Relaxed structures from a DFT study of an O vacancy near the interface of amorphous Al2O3 on amorphous InGaZn4O7

They can include metastable forms and reference structures, such as a clean host or a free molecule. Learned potentials proposed many of the starting structures, and made any amorphous part.

A reaction's end (Al52Ga11H2In11O154Zn44, charge +2), relaxed in r2SCAN:
274
Lattice="11 0 0 0 11 0 0 0 25.5228" pbc="T T T"
O 2.188 0.317 0.007
Al 3.631 1.347 0.054
Zn 3.587 4.389 0.056
Zn 0.563 1.318 0.216
O 5.541 3.899 0.166
O 8.567 7.738 0.17
Al 10.694 4.566 0.373
Zn 2.252 6.968 0.396
Zn 10.52 7.889 0.443
Zn 5.102 8.634 0.394
Ga 6.649 0.489 0.524
O 7.005 9.717 0.588
In 7.566 5.804 0.663
O 3.22 8.836 0.795
Zn 8.622 2.3 1.412
O 3.002 5.593 1.444
O 6.025 7.19 1.432
O 3.969 1.876 1.708
O 10.426 1.556 1.834
O 6.884 1.361 2.124
O 7.774 3.981 2.06
O 0.893 7.6 2.088
In 7.756 8.441 2.128
O 10.862 4.466 2.163
In 5.721 3.194 2.266
Zn 4.471 6.52 2.379
Zn 1.368 5.692 2.585
O 8.719 6.598 2.567
Zn 2.383 8.892 2.629
Zn 10.707 10.889 2.77
O 9.554 9.351 2.959
O 1.683 10.682 3.033
Ga 3.071 0.958 3.051
Zn 0.339 2.763 3.176
O 4.886 4.875 3.308
Zn 10.495 7.668 3.506
In 8.957 4.812 3.633
O 3.818 7.912 3.623
O 6.973 9.591 3.655
O 2.167 2.417 3.825
O 4.407 10.982 3.841
Zn 6.322 0.627 3.858
O 5.497 2.516 4.377
O 1.97 5.468 4.448
Zn 5.289 8.96 4.436
In 3.451 3.843 4.64
Ga 8.669 10.017 4.605
O 10.205 3.362 4.716
O 10.312 0.165 4.783
Zn 5.761 5.754 4.803
O 0.959 8.399 4.833
O 9.972 6.326 5.039
Zn 2.632 7.301 5.071
Zn 1.096 10.355 5.075
O 7.699 0.452 5.349
O 7.582 5.017 5.268
O 6.367 7.383 5.552
Zn 4.306 0.503 5.719
In 0.388 4.833 5.731
O 8.927 8.658 5.834
Zn 9.44 1.591 5.881
Ga 8.143 6.865 5.902
O 4.658 4.676 6.075
O 2.438 0.21 6.205
In 6.459 3.256 6.161
O 5.12 9.763 6.213
O 1.83 3.575 6.641
In 10.787 7.97 6.557
O 3.277 7.749 6.83
Zn 6.692 10.801 6.905
O 5.422 1.466 7.034
Zn 1.515 1.66 6.961
O 8.21 2.481 7.133
Zn 5.34 8.132 7.202
O 0.589 6.168 7.421
Zn 2.808 9.605 7.444
O 10.718 1.49 7.578
O 0.805 9.382 7.618
O 8.722 6.857 7.73
Zn 4.69 5.146 7.942
O 6.245 4.048 8.209
Zn 2.321 6.865 8.22
Zn 4.232 1.204 8.534
Zn 9.698 2.876 8.509
Ga 1.959 3.86 8.482
O 5.591 6.786 8.533
O 6.841 9.679 8.467
Zn 0.042 10.843 8.582
Zn 6.982 2.328 8.736
Zn 7.294 5.641 8.818
O 2.601 2.176 8.901
Zn 10.237 5.725 8.88
O 3.877 10.323 8.941
O 3.099 5.163 9.064
In 8.414 8.498 9.112
O 8.792 4.485 9.325
O 0.401 4.009 9.421
O 9.543 10.151 9.726
O 5.668 1.415 9.914
O 2.435 7.734 9.902
Zn 5.743 10.273 10.038
O 8.561 2.048 10.059
O 1.213 0.013 10.181
O 10.393 7.152 10.207
O 7.525 7.121 10.415
Zn 5.542 7.371 10.367
In 2.876 9.666 10.708
Ga 8.586 0.387 10.828
In 2.109 1.759 10.928
Ga 8.409 3.684 11.045
Zn 3.428 5.292 11.024
Ga 1.032 7.33 10.982
O 6.614 3.917 11.348
O 4.797 8.929 11.28
Zn 10.878 10.113 11.342
Ga 5.455 2.477 11.366
Zn 0.384 4.43 11.362
O 7.141 10.499 11.409
O 3.756 3.296 11.525
Zn 8.969 6.912 11.7
O 9.56 4.908 11.851
O 4.901 6.201 11.881
O 3.3 0.388 11.97
O 1.656 5.837 11.98
O 1.139 8.849 12.017
O 9.812 0.43 12.198
O 0.747 2.706 12.188
O 9.263 8.534 12.745
Zn 6.347 5.25 12.774
O 8.389 2.521 12.933
Zn 7.626 9.478 12.924
Zn 4.701 7.868 12.951
O 5.642 1.539 13.054
Ga 10.189 2.01 13.151
Zn 4.07 3.743 13.442
Al 4.088 0.65 13.489
Zn 10.939 8.643 13.631
O 7.843 6.111 13.68
Zn 9.542 5.218 13.791
O 2.978 7.569 13.842
Al 1.848 6.181 13.894
Ga 7.224 1.648 14.023
H 5.555 4.29 13.964
O 0.082 6.686 14.126
O 6.328 8.391 14.121
Zn 1.59 2.635 14.157
O 2.49 4.527 14.188
O 0.264 1.2 14.385
O 3.431 2.008 14.371
O 10.423 3.663 14.373
O 4.185 10.083 14.415
O 7.204 10.759 14.581
O 1.198 9.583 14.846
Al 7.54 7.298 14.975
Al 2.837 8.921 14.953
Al 5.773 9.781 15.286
H 4.457 2.743 15.373
Al 0.338 10.965 15.565
O 7.832 1.834 15.826
O 1.668 6.144 15.911
O 9.089 7.717 15.868
O 4.22 5.528 15.99
Al 10.993 6.794 15.962
O 9.682 10.365 15.983
Al 8.112 0.127 16.11
O 5.081 3.038 16.105
Al 10.679 3.742 16.078
Al 2.61 4.641 16.071
O 1.423 3.26 16.221
O 6.623 6.431 16.182
Al 5.824 4.826 16.319
O 5.383 0.103 16.61
O 10.095 5.385 16.564
O 3.219 8.371 16.587
O 6.565 8.936 16.686
O 0.922 0.555 17.031
O 7.413 4.207 16.99
Al 9.708 8.923 17.027
O 0.316 8.192 17.089
Al 4.983 1.686 17.283
O 9.829 2.885 17.28
Al 3.534 6.47 17.433
Al 1.646 2.007 17.512
Al 7.993 2.546 17.556
Al 8.646 5.319 17.62
O 7.736 0.007 17.832
Al 6.439 7.434 17.773
Al 1.925 8.62 17.837
O 3.33 1.544 17.909
O 2.948 4.715 17.858
Al 6.117 10.2 18.043
O 6.253 2.376 18.309
O 5.1 6.36 18.357
O 7.823 6.597 18.522
O 2.488 7.194 18.654
O 9.463 9.415 18.704
O 2.234 10.03 18.818
O 1.118 2.914 18.918
O 5.826 8.735 19.016
O 8.819 1.893 19.134
Al 10.234 3.046 19.146
O 9.207 4.562 19.158
Al 8.962 0.135 19.309
O 5.119 0.163 19.317
Al 3.335 0.339 19.252
Al 2.508 4.176 19.468
Al 5.789 3.115 19.82
O 3.97 3.128 20.078
O 6.505 4.708 20.108
O 1.148 5.271 20.083
Al 5.215 5.919 20.096
O 0.743 8.39 20.125
Al 10.015 8.498 20.092
Al 8.204 5.615 20.204
O 10.687 0.232 20.274
Al 2.034 6.945 20.356
Al 1.202 10.123 20.43
O 9.314 7.003 20.481
O 3.582 5.587 20.622
Al 4.994 8.638 20.596
O 7.742 10.767 20.581
O 2.458 0.416 20.788
Al 6.115 0.359 20.936
O 10.578 3.002 20.963
O 3.276 8.342 20.999
O 5.886 2.076 21.215
O 5.856 7.171 21.176
Al 0.611 4.334 21.451
Al 10.754 1.401 21.7
O 9.55 9.183 21.67
O 5.267 9.987 21.658
Al 4.182 2.654 21.869
O 2.248 3.716 22.05
O 8.41 5.54 22.059
O 1.838 6.616 22.154
Al 9.04 7.289 22.221
Al 8.405 10.452 22.255
O 0.965 10.053 22.36
O 9.228 1.107 22.522
Al 3.307 5.34 22.528
Al 2.354 0.307 22.595
O 3.95 1.144 22.78
O 4.729 4.101 22.807
Al 2.964 8.069 22.776
O 6.829 0.307 22.983
O 1.073 1.601 22.959
O 10.824 4.773 22.986
O 7.633 7.958 22.995
Al 5.98 7.226 23.096
O 4.218 6.837 23.155
O 10.45 7.477 23.295
O 7.568 3.37 23.397
Al 8.985 4.553 23.366
Al 10.629 9.3 23.394
Al 5.06 10.554 23.408
O 3.257 9.839 23.508
Al 7.895 1.648 23.553
Al 0.834 6.337 23.685
Al 1.657 3.256 23.804
O 8.973 9.938 23.918
Al 6.056 4.218 23.995
O 2.292 5.078 24.093
O 5.755 8.865 24.101
O 6.549 5.884 24.201
O 1.941 7.854 24.247
Al 7.705 8.881 24.572
O 3.051 2.736 24.761
Al 2.129 9.567 25.038
O 5.055 0.405 25.094
O 0.418 3.15 25.137
O 9.089 4.713 25.143
O 0.306 9.536 25.102
O 8.016 1.46 25.276
O 0.353 6.131 25.448

A reaction's end (Al52Ga11H2In11O154Zn44, charge +2), relaxed in r2SCAN:
274
Lattice="11 0 0 0 11 0 0 0 25.5228" pbc="T T T"
O 2.202 0.322 0.025
Al 3.643 1.352 0.055
Zn 3.598 4.396 0.052
Zn 0.574 1.326 0.205
O 5.551 3.913 0.168
O 8.577 7.745 0.178
Al 10.708 4.575 0.361
Zn 2.277 6.961 0.366
Zn 10.535 7.9 0.424
Zn 5.111 8.636 0.385
Ga 6.659 0.498 0.528
O 7.021 9.727 0.591
In 7.572 5.81 0.658
O 3.228 8.836 0.789
Zn 8.623 2.317 1.413
O 3.003 5.599 1.444
O 6.026 7.194 1.439
O 3.975 1.879 1.712
O 10.426 1.562 1.826
O 6.884 1.366 2.134
O 7.769 3.994 2.063
O 0.876 7.608 2.099
In 7.751 8.446 2.133
O 10.864 4.472 2.152
In 5.719 3.201 2.27
Zn 4.467 6.527 2.384
Zn 1.363 5.703 2.576
O 8.721 6.607 2.589
Zn 2.367 8.896 2.604
Zn 10.666 10.898 2.767
Ga 3.057 0.963 3.042
O 9.535 9.351 2.987
O 1.663 10.686 3.024
Zn 0.328 2.775 3.17
O 4.868 4.876 3.315
Zn 10.475 7.66 3.515
In 8.937 4.817 3.648
O 3.79 7.917 3.626
O 6.953 9.591 3.662
O 2.155 2.42 3.818
Zn 6.305 0.641 3.873
O 4.384 10.996 3.861
O 5.496 2.525 4.385
Zn 5.256 8.982 4.418
O 1.947 5.465 4.453
In 3.433 3.841 4.646
Ga 8.639 10.003 4.631
O 10.186 3.365 4.71
O 10.276 0.165 4.789
Zn 5.747 5.744 4.808
O 0.923 8.408 4.864
Zn 1.075 10.369 5.027
O 9.941 6.332 5.081
Zn 2.596 7.304 5.065
O 7.561 5.011 5.289
O 7.663 0.432 5.382
O 6.345 7.375 5.558
Zn 4.249 0.493 5.745
In 0.369 4.819 5.737
Zn 9.401 1.564 5.912
Ga 8.117 6.851 5.937
O 8.887 8.658 5.889
O 4.635 4.674 6.089
O 2.378 0.179 6.217
In 6.435 3.251 6.182
O 5.078 9.75 6.213
In 10.758 7.979 6.587
O 1.796 3.544 6.655
O 3.228 7.712 6.845
Zn 6.631 10.802 6.928
Zn 1.473 1.622 7.03
O 5.372 1.468 7.051
Zn 5.263 8.087 7.146
O 8.176 2.476 7.153
O 0.542 6.148 7.429
Zn 2.763 9.586 7.45
O 10.663 1.415 7.606
O 8.631 6.845 7.796
O 0.799 9.277 7.763
Zn 4.647 5.133 7.961
O 6.206 4.05 8.238
Zn 2.246 6.815 8.225
Zn 9.682 2.837 8.537
Ga 1.954 3.832 8.498
O 6.724 9.754 8.541
Zn 4.221 1.203 8.58
O 5.564 6.808 8.551
Zn 10.967 10.772 8.625
Zn 6.952 2.335 8.773
O 2.555 2.129 8.905
Zn 7.251 5.608 8.891
Zn 10.209 5.675 8.889
O 3.811 10.329 8.937
O 3.083 5.125 9.121
In 8.169 8.456 9.139
O 0.378 3.947 9.415
O 8.768 4.445 9.353
O 9.434 10.039 9.734
O 2.651 7.678 9.908
O 5.637 1.454 9.987
O 8.525 2.015 10.062
O 1.1 0.003 10.237
O 10.643 7.011 10.227
Zn 4.778 7.42 10.157
Zn 5.689 10.326 10.154
O 7.584 6.976 10.546
In 2.791 9.728 10.693
Ga 8.556 0.354 10.826
In 2.06 1.744 10.952
Ga 1.254 7.233 11.029
Ga 8.389 3.628 11.092
Zn 3.462 5.053 11.223
Zn 0.373 4.411 11.343
O 4.722 8.983 11.293
Ga 5.389 2.556 11.423
O 6.594 3.972 11.39
Zn 10.761 9.941 11.353
O 7.1 10.551 11.516
O 3.672 3.186 11.619
Zn 9.238 6.941 11.622
O 9.562 4.875 11.849
O 4.841 6.262 11.806
O 3.333 0.381 11.916
O 1.725 5.731 12.043
Zn 6.697 5.871 12.034
O 1.221 8.805 11.974
O 9.809 0.408 12.159
O 0.7 2.693 12.199
O 9.433 8.621 12.605
O 8.358 2.499 12.905
Zn 7.742 9.467 12.938
Zn 4.723 7.906 12.955
Ga 10.152 1.972 13.129
O 5.497 1.722 13.229
Al 3.982 0.525 13.502
O 7.905 6.199 13.607
Zn 0.065 8.611 13.634
Zn 9.574 5.247 13.773
Al 1.941 6.082 13.941
O 3.003 7.522 13.851
Ga 7.202 1.662 14.04
Zn 1.516 2.649 14.147
Zn 4.186 3.192 14.125
O 0.141 6.672 14.101
O 6.41 8.406 14.091
O 2.678 4.425 14.223
H 6.828 4.739 14.226
H 6.339 4.166 14.338
O 0.146 1.214 14.43
O 10.43 3.691 14.373
O 4.239 9.964 14.366
O 3.115 1.6 14.509
O 7.246 10.783 14.551
O 1.258 9.604 14.836
Al 7.579 7.305 14.968
Al 2.869 8.868 14.969
Al 5.825 9.793 15.258
Al 0.363 10.969 15.568
O 7.847 1.857 15.811
O 9.137 7.726 15.826
O 5.075 3.207 15.91
O 1.687 6.074 15.867
Al 0.032 6.777 15.943
O 4.266 5.626 16.003
O 9.704 10.352 15.975
Al 8.155 0.149 16.096
Al 10.693 3.749 16.084
Al 2.705 4.616 16.101
O 1.435 3.282 16.228
O 6.689 6.453 16.191
Al 5.854 4.857 16.35
O 5.399 0.152 16.536
O 10.118 5.397 16.572
O 3.229 8.353 16.607
O 6.59 8.975 16.67
Al 4.94 1.815 17.02
O 7.444 4.231 17.033
Al 9.739 8.916 17.015
O 0.903 0.555 17.054
O 0.35 8.18 17.068
O 9.834 2.888 17.284
Al 3.589 6.506 17.445
Al 1.657 2.008 17.485
Al 7.978 2.555 17.548
Al 8.681 5.334 17.638
O 7.752 0.05 17.813
O 3.362 1.579 17.837
Al 6.485 7.475 17.779
O 3.024 4.721 17.871
Al 1.937 8.624 17.861
Al 6.112 10.27 18.012
O 6.185 2.383 18.194
O 5.146 6.402 18.37
O 7.865 6.626 18.53
O 2.508 7.188 18.654
O 9.475 9.423 18.688
O 2.28 10.059 18.796
O 1.138 2.916 18.905
O 5.869 8.779 18.995
O 8.793 1.924 19.143
Al 10.24 3.051 19.14
Al 3.373 0.396 19.208
O 9.253 4.589 19.173
O 5.134 0.158 19.33
Al 8.969 0.157 19.294
Al 2.52 4.166 19.459
Al 5.779 3.095 19.741
O 3.969 3.114 20.071
O 6.517 4.69 20.073
O 1.174 5.277 20.072
Al 5.245 5.918 20.095
O 0.769 8.421 20.079
Al 10.036 8.515 20.082
Al 8.225 5.629 20.202
O 10.699 0.253 20.253
Al 2.063 6.946 20.351
Al 1.23 10.157 20.391
O 9.353 7.013 20.488
O 3.611 5.589 20.625
Al 5.024 8.655 20.57
O 7.764 10.775 20.577
O 2.481 0.449 20.756
Al 6.129 0.358 20.916
O 10.597 3.007 20.957
O 3.306 8.348 20.985
O 5.918 2.083 21.165
O 5.885 7.181 21.162
Al 0.62 4.349 21.44
Al 10.776 1.408 21.692
O 9.575 9.2 21.666
O 5.303 9.981 21.663
Al 4.241 2.652 21.846
O 2.248 3.74 22.051
O 8.408 5.557 22.056
O 1.853 6.632 22.144
Al 9.058 7.304 22.218
Al 8.422 10.466 22.25
O 0.989 10.07 22.331
O 9.253 1.117 22.526
Al 3.323 5.342 22.518
Al 2.384 0.32 22.563
O 3.985 1.15 22.761
O 4.748 4.1 22.802
Al 2.988 8.081 22.761
O 6.848 0.325 22.984
O 1.1 1.605 22.952
O 10.827 4.8 22.974
O 7.652 7.969 22.995
O 4.238 6.844 23.145
Al 5.998 7.238 23.084
O 10.466 7.495 23.295
O 7.583 3.38 23.398
Al 8.993 4.57 23.358
Al 10.648 9.319 23.374
Al 5.083 10.565 23.401
O 3.274 9.855 23.499
Al 7.917 1.658 23.554
Al 0.846 6.35 23.672
Al 1.68 3.258 23.791
O 8.989 9.948 23.915
Al 6.069 4.226 23.993
O 2.312 5.092 24.092
O 5.774 8.873 24.102
O 6.56 5.894 24.199
O 1.961 7.867 24.234
Al 7.722 8.891 24.57
O 3.068 2.74 24.758
Al 2.145 9.579 25.025
O 5.067 0.413 25.094
O 0.432 3.159 25.123
O 9.1 4.726 25.139
O 0.324 9.55 25.086
O 8.024 1.472 25.281
O 0.37 6.142 25.44

A reaction's end (Al52Ga11H2In11O154Zn44, charge +2), relaxed in r2SCAN:
274
Lattice="11 0 0 0 11 0 0 0 25.5228" pbc="T T T"
O 2.225 0.325 0.007
Al 3.672 1.349 0.066
Zn 3.636 4.41 0.055
Zn 0.605 1.33 0.248
O 5.601 3.951 0.165
O 8.594 7.723 0.169
Al 10.733 4.573 0.364
Zn 2.279 6.984 0.402
Zn 10.548 7.888 0.44
Zn 5.129 8.632 0.39
Ga 6.69 0.491 0.529
O 7.049 9.72 0.594
In 7.58 5.793 0.653
O 3.248 8.841 0.803
Zn 8.65 2.314 1.419
O 3.026 5.599 1.447
O 6.048 7.186 1.43
O 3.998 1.884 1.719
O 10.448 1.561 1.845
O 6.91 1.373 2.128
O 7.788 3.99 2.07
O 0.904 7.606 2.076
In 7.772 8.439 2.139
O 10.881 4.476 2.154
In 5.735 3.2 2.284
Zn 4.492 6.525 2.388
Zn 1.383 5.7 2.584
O 8.752 6.609 2.578
Zn 2.381 8.905 2.647
Zn 10.729 10.901 2.818
O 9.556 9.364 2.983
O 1.693 10.693 3.046
Ga 3.075 0.962 3.058
Zn 0.347 2.787 3.185
O 4.901 4.879 3.328
Zn 10.502 7.671 3.498
O 3.818 7.906 3.631
In 8.955 4.827 3.651
O 6.972 9.575 3.674
Zn 6.349 0.613 3.845
O 2.18 2.441 3.807
O 4.433 10.981 3.816
O 5.485 2.501 4.408
Zn 5.26 8.989 4.447
O 1.954 5.479 4.457
In 3.436 3.867 4.648
Ga 8.67 10.009 4.632
O 10.204 3.384 4.72
O 10.297 0.174 4.811
Zn 5.745 5.782 4.837
O 0.965 8.397 4.806
O 9.962 6.339 5.069
Zn 2.635 7.3 5.084
Zn 1.065 10.356 5.196
O 7.569 5.036 5.282
O 7.679 0.434 5.373
O 6.363 7.408 5.584
Zn 4.346 0.606 5.671
In 0.371 4.858 5.761
Zn 9.425 1.599 5.906
Ga 8.135 6.873 5.939
O 8.925 8.661 5.877
O 4.639 4.69 6.091
O 2.484 0.32 6.159
In 6.449 3.275 6.179
O 5.008 9.777 6.231
In 10.805 7.983 6.546
O 1.814 3.625 6.668
O 3.259 7.725 6.857
Zn 6.645 10.78 6.905
Zn 1.509 1.695 6.985
O 5.437 1.467 7.075
O 8.193 2.501 7.145
Zn 5.369 8.139 7.231
Zn 2.918 9.651 7.319
O 0.83 9.539 7.402
O 0.537 6.207 7.476
O 10.702 1.527 7.583
O 8.661 6.838 7.779
Zn 4.624 5.126 7.975
O 6.186 4.03 8.224
Zn 2.308 6.872 8.264
O 6.774 9.589 8.419
Zn 4.194 1.239 8.543
Zn 9.66 2.903 8.525
Ga 1.92 3.893 8.516
O 5.555 6.758 8.55
Zn 0.021 10.848 8.537
Zn 6.928 2.317 8.752
Zn 7.233 5.624 8.831
O 2.548 2.188 8.891
Zn 10.159 5.754 8.938
O 3.85 10.34 8.921
O 3.057 5.183 9.136
In 8.36 8.469 9.171
O 0.334 4.036 9.413
O 8.716 4.485 9.371
O 9.527 10.142 9.683
O 5.613 1.411 9.949
O 2.185 7.811 9.899
Zn 5.653 10.235 9.976
O 1.185 0.021 10.149
O 8.524 2.034 10.06
O 10.224 7.146 10.345
Zn 5.46 7.316 10.385
O 7.442 7.148 10.503
In 2.826 9.65 10.654
Ga 8.54 0.361 10.776
In 2.09 1.761 10.943
Ga 8.323 3.652 11.077
Ga 0.9 7.306 11.075
Zn 3.356 5.141 11.184
O 4.713 8.891 11.256
Zn 10.894 10.198 11.324
O 7.097 10.425 11.286
Ga 5.315 2.485 11.389
O 6.522 3.883 11.374
Zn 0.308 4.38 11.367
O 3.622 3.214 11.556
Zn 8.805 6.838 11.839
O 3.258 0.315 11.925
O 9.5 4.84 11.883
O 4.822 6.177 11.886
O 1.575 5.79 12
O 0.897 8.818 12.112
O 9.669 0.309 12.234
O 0.612 2.624 12.157
Zn 6.247 5.229 12.77
Zn 7.463 9.485 12.841
O 8.303 2.466 12.924
Zn 4.621 7.836 12.964
O 5.468 1.633 13.152
Ga 10.088 1.924 13.159
O 8.862 8.278 13.336
Al 3.938 0.564 13.493
O 7.792 5.96 13.69
Zn 10.755 8.575 13.705
Zn 9.536 5.147 13.819
O 2.877 7.554 13.806
Al 1.824 6.108 13.923
Ga 7.134 1.624 14.027
Zn 1.484 2.645 14.109
Zn 4.222 3.35 14.095
H 5.589 4.471 14.093
O 0.025 6.601 14.134
O 6.227 8.39 14.093
O 2.541 4.449 14.195
O 0.156 1.145 14.394
O 3.146 1.739 14.446
O 10.35 3.569 14.415
O 4.111 10.024 14.414
O 7.105 10.773 14.455
Al 7.691 7.385 14.778
Al 2.745 8.88 14.947
O 1.097 9.531 14.881
Al 5.719 9.778 15.223
Al 0.255 10.931 15.584
O 7.753 1.748 15.842
O 4.145 5.724 15.914
O 1.642 6.12 15.878
O 5.006 3.295 15.991
Al 5.754 5.029 15.969
Al 10.974 6.744 15.993
O 9.161 7.576 15.962
O 9.59 10.294 15.993
H 7.689 3.554 16.069
Al 10.656 3.628 16.116
Al 2.629 4.64 16.069
O 6.575 6.671 16.069
Al 7.939 10.918 16.082
O 1.402 3.247 16.233
O 7.466 4.392 16.517
O 5.412 0.202 16.576
O 10.187 5.279 16.631
O 3.202 8.397 16.582
O 6.859 9.236 16.605
O 0.845 0.548 17.049
Al 4.963 1.896 17.04
Al 9.716 8.868 17.048
O 0.328 8.162 17.143
O 9.695 2.81 17.304
Al 3.559 6.53 17.41
Al 1.67 1.97 17.472
Al 8.693 5.261 17.574
Al 8.056 2.055 17.735
Al 6.5 7.482 17.7
O 3.377 1.578 17.849
O 3.002 4.74 17.833
O 7.79 0.213 17.889
Al 1.931 8.641 17.856
Al 6.137 10.36 18.048
O 6.303 2.466 18.195
O 5.122 6.466 18.33
O 7.825 6.531 18.439
O 2.51 7.206 18.646
O 9.454 9.417 18.717
O 2.3 10.066 18.811
O 1.123 2.905 18.874
O 5.882 8.813 18.894
O 9.18 4.524 19.142
Al 3.397 0.405 19.229
Al 10.259 3.049 19.184
O 8.918 1.845 19.326
Al 9.081 0.089 19.43
O 5.171 0.204 19.365
Al 2.528 4.169 19.415
Al 5.798 3.13 19.749
O 3.985 3.12 20.043
Al 5.238 5.96 20.037
O 6.506 4.727 20.061
O 1.188 5.258 20.07
O 0.794 8.395 20.102
Al 10.07 8.492 20.083
Al 8.202 5.617 20.169
O 10.769 0.203 20.309
Al 2.093 6.935 20.342
O 9.299 7.023 20.434
Al 1.299 10.112 20.437
Al 5.044 8.684 20.522
O 3.623 5.601 20.602
O 7.778 10.732 20.609
O 2.519 0.44 20.781
Al 6.167 0.383 20.989
O 10.654 3.007 20.983
O 3.323 8.369 20.968
O 5.907 7.215 21.103
O 5.943 2.116 21.166
Al 0.681 4.342 21.464
Al 10.815 1.401 21.718
O 9.616 9.183 21.665
O 5.323 9.976 21.66
Al 4.234 2.671 21.844
O 8.455 5.542 22.03
O 2.309 3.717 22.055
O 1.885 6.622 22.137
Al 9.076 7.289 22.194
Al 8.444 10.427 22.276
O 1.05 10.03 22.36
O 9.282 1.092 22.529
Al 3.363 5.35 22.512
Al 2.423 0.317 22.588
O 4.025 1.155 22.758
O 4.781 4.114 22.788
Al 3.011 8.09 22.752
O 6.865 0.333 22.97
O 1.137 1.596 22.965
O 10.871 4.786 22.984
O 7.675 7.988 22.958
O 4.273 6.858 23.11
Al 6.026 7.252 23.052
O 10.491 7.469 23.271
O 7.617 3.378 23.387
Al 9.029 4.569 23.354
Al 10.684 9.29 23.383
Al 5.105 10.553 23.412
O 3.317 9.852 23.511
Al 7.95 1.658 23.553
Al 0.886 6.345 23.677
Al 1.723 3.256 23.812
O 9.017 9.925 23.926
Al 6.104 4.237 23.976
O 2.351 5.089 24.084
O 5.809 8.868 24.104
O 6.601 5.905 24.158
O 1.999 7.857 24.231
Al 7.744 8.87 24.576
O 3.122 2.744 24.761
Al 2.17 9.572 25.034
O 5.096 0.408 25.098
O 0.476 3.158 25.139
O 9.125 4.718 25.135
O 0.35 9.523 25.091
O 8.052 1.466 25.277
O 0.396 6.136 25.434
